Relaxed crystal structures

NaIO4 (I41/a), relaxed in r2SCAN:
{"group": "I4_1/a", "origin": 2, "cell": {"a": 5.319, "c": 11.825}, "sites": [["Na", "4b", 0, 0.25, 0.625], ["I", "4a", 0, 0.25, 0.125], ["O", "16f", 0.152, 0.0137, 0.2066]]}

CsClO4 (F-43m), relaxed in r2SCAN:
{"group": "F-43m", "cell": {"a": 8.309}, "sites": [["Cs", "4a", 0, 0, 0], ["Cl", "4c", 0.25, 0.25, 0.25], ["O", "16e", 0.3509, 0.3509, 0.3509]]}

NaIO4 (P2/c), relaxed in r2SCAN:
{"group": "P2/c", "cell": {"a": 5.244, "b": 5.943, "c": 5.041, "beta": 92.22}, "sites": [["Na", "2f", 0.5, 0.6598, 0.25], ["I", "2e", 0, 0.1599, 0.25], ["O", "4g", 0.1931, 0.903, 0.4351], ["O", "4g", 0.2348, 0.3498, 0.3777]]}
